Relaxed structures: RbPb2AsBr2

Films of RbPb2AsBr2 with (11-20) faces were cut to different thicknesses. Each has the bulk's composition, and bare surfaces. Indices refer to the conventional cell of the ordered crystal (P-6m2). The in-plane lattice was held at the bulk's, and all atoms relaxed.

RbPb2AsBr2 (P-6m2), relaxed in r2SCAN+rVV10:
{"group": "P-6m2", "cell": {"a": 4.291, "c": 12.377}, "sites": [["As", "1a", 0, 0, 0], ["Br", "2i", "2/3", "1/3", 0.3192], ["Pb", "2h", "1/3", "2/3", 0.1384], ["Rb", "1d", "1/3", "2/3", 0.5]]}

The (11-20) surface of RbPb2AsBr2 (P-6m2), 4.3 Å film, relaxed in r2SCAN:
12
Lattice="12.4408 0 0 0 7.508 0 0 0 15.1422" pbc="T T F"
Rb 6.22 1.053 6.443
Br 3.924 6.063 6.444
Br 8.517 6.063 6.444
As 0 3.802 6.654
Pb 1.769 1.52 6.843
Pb 10.672 1.52 6.843
Pb 1.769 5.274 8.299
Pb 10.672 5.274 8.299
As 0 0.048 8.488
Br 3.924 2.309 8.698
Br 8.517 2.309 8.698
Rb 6.22 4.807 8.699

The (11-20) surface of RbPb2AsBr2 (P-6m2), 4.3 Å film, relaxed in PBEsol:
12
Lattice="12.2556 0 0 0 7.4207 0 0 0 15.1422" pbc="T T F"
Rb 6.128 1.107 6.457
Br 3.879 6.056 6.455
Br 8.376 6.056 6.455
As 0 3.702 6.604
Pb 1.76 1.434 6.874
Pb 10.496 1.434 6.874
Pb 1.76 5.144 8.268
Pb 10.496 5.144 8.268
As 0 7.412 8.538
Br 3.879 2.346 8.687
Br 8.376 2.346 8.687
Rb 6.128 4.817 8.685

The (11-20) surface of RbPb2AsBr2 (P-6m2), 4.3 Å film, relaxed in r2SCAN+rVV10:
12
Lattice="12.3764 0 0 0 7.4318 0 0 0 15.1422" pbc="T T F"
Rb 6.188 1.063 6.423
Br 3.907 5.99 6.453
Br 8.47 5.99 6.453
As 0 3.78 6.64
Pb 1.765 1.497 6.829
Pb 10.611 1.497 6.829
Pb 1.765 5.213 8.313
Pb 10.611 5.213 8.313
As 0 0.064 8.502
Br 3.907 2.274 8.69
Br 8.47 2.274 8.69
Rb 6.188 4.779 8.719

The (11-20) surface of RbPb2AsBr2 (P-6m2), 6.4 Å film, relaxed in r2SCAN:
18
Lattice="12.4408 0 0 0 7.508 0 0 0 17.2843" pbc="T T F"
Rb 6.22 0.909 6.12
Br 3.864 6.096 6.451
Br 8.577 6.096 6.451
As 0 3.719 6.558
Pb 1.738 1.585 6.766
Pb 10.703 1.585 6.766
As 0 0.118 8.642
Br 4.094 2.389 8.642
Br 8.347 2.389 8.642
Pb 1.788 5.058 8.642
Rb 6.22 5.07 8.642
Pb 10.653 5.058 8.642
Pb 1.738 1.585 10.518
Pb 10.703 1.585 10.518
As 0 3.719 10.726
Br 3.864 6.096 10.834
Br 8.577 6.096 10.834
Rb 6.22 0.909 11.165

The (11-20) surface of RbPb2AsBr2 (P-6m2), 6.4 Å film, relaxed in PBEsol:
18
Lattice="12.2556 0 0 0 7.4207 0 0 0 17.2843" pbc="T T F"
Rb 6.128 0.938 6.133
Br 3.782 6.102 6.486
Br 8.474 6.102 6.486
As 0 3.645 6.568
Pb 1.739 1.507 6.816
Pb 10.516 1.507 6.816
As 0 0.037 8.642
Br 4.079 2.395 8.642
Br 8.177 2.395 8.642
Pb 1.766 4.923 8.642
Pb 10.489 4.923 8.642
Rb 6.128 5.085 8.642
Pb 1.739 1.507 10.469
Pb 10.516 1.507 10.469
As 0 3.645 10.717
Br 3.782 6.102 10.798
Br 8.474 6.102 10.798
Rb 6.128 0.938 11.151

The (11-20) surface of RbPb2AsBr2 (P-6m2), 6.4 Å film, relaxed in r2SCAN+rVV10:
18
Lattice="12.3764 0 0 0 7.4318 0 0 0 17.2843" pbc="T T F"
Rb 6.188 0.934 6.133
Br 3.848 6.033 6.455
Br 8.529 6.033 6.455
As 0 3.687 6.559
Pb 1.738 1.555 6.771
Pb 10.638 1.555 6.771
As 0 0.103 8.642
Br 4.088 2.362 8.642
Br 8.289 2.362 8.642
Pb 1.785 4.996 8.642
Rb 6.188 5.04 8.642
Pb 10.591 4.996 8.642
Pb 1.738 1.555 10.513
Pb 10.638 1.555 10.513
As 0 3.687 10.725
Br 3.848 6.033 10.829
Br 8.529 6.033 10.829
Rb 6.188 0.934 11.152

The (11-20) surface of RbPb2AsBr2 (P-6m2), 8.6 Å film, relaxed in r2SCAN:
24
Lattice="12.4408 0 0 0 7.508 0 0 0 19.4265" pbc="T T F"
Rb 6.22 1.019 6.009
Br 3.82 6.197 6.371
Br 8.621 6.197 6.371
As 0 3.709 6.629
Pb 1.761 1.461 6.801
Pb 10.68 1.461 6.801
Br 4.105 2.385 8.436
Br 8.336 2.385 8.436
Rb 6.22 5.068 8.44
Pb 1.736 5.055 8.472
Pb 10.705 5.055 8.472
As 0 0.049 8.591
As 0 3.803 10.836
Pb 1.736 1.301 10.955
Rb 6.22 1.314 10.986
Pb 10.705 1.301 10.955
Br 4.105 6.139 10.991
Br 8.336 6.139 10.991
Pb 1.761 5.215 12.626
Pb 10.68 5.215 12.626
As 0 7.463 12.798
Br 3.82 2.443 13.056
Br 8.621 2.443 13.056
Rb 6.22 4.773 13.418

The (11-20) surface of RbPb2AsBr2 (P-6m2), 8.6 Å film, relaxed in PBEsol:
24
Lattice="12.2556 0 0 0 7.4207 0 0 0 19.4265" pbc="T T F"
Rb 6.128 1.033 6.061
Br 3.75 6.169 6.41
Br 8.506 6.169 6.41
As 0 3.651 6.654
Pb 1.748 1.411 6.864
Pb 10.507 1.411 6.864
Rb 6.128 5.042 8.434
Br 4.062 2.385 8.466
Br 8.193 2.385 8.466
Pb 1.735 4.958 8.507
Pb 10.521 4.958 8.507
As 0 0.005 8.652
As 0 3.715 10.774
Pb 1.735 1.247 10.92
Pb 10.521 1.247 10.92
Rb 6.128 1.332 10.993
Br 4.062 6.096 10.96
Br 8.193 6.096 10.96
Pb 1.748 5.121 12.562
Pb 10.507 5.121 12.562
As 0 7.361 12.773
Br 3.75 2.459 13.016
Br 8.506 2.459 13.016
Rb 6.128 4.744 13.366

The (11-20) surface of RbPb2AsBr2 (P-6m2), 8.6 Å film, relaxed in r2SCAN+rVV10:
24
Lattice="12.3764 0 0 0 7.4318 0 0 0 19.4265" pbc="T T F"
Rb 6.188 1.027 6.035
Br 3.806 6.125 6.396
Br 8.571 6.125 6.396
As 0 3.688 6.636
Pb 1.757 1.444 6.805
Pb 10.62 1.444 6.805
Br 4.085 2.36 8.456
Br 8.291 2.36 8.456
Pb 1.737 4.998 8.497
Rb 6.188 5.023 8.462
Pb 10.639 4.998 8.497
As 0 0.046 8.599
As 0 3.762 10.828
Pb 1.737 1.282 10.93
Pb 10.639 1.282 10.93
Rb 6.188 1.307 10.965
Br 4.085 6.076 10.971
Br 8.291 6.076 10.971
Pb 1.757 5.16 12.622
Pb 10.62 5.16 12.622
As 0 7.404 12.791
Br 3.806 2.409 13.03
Br 8.571 2.409 13.03
Rb 6.188 4.743 13.392
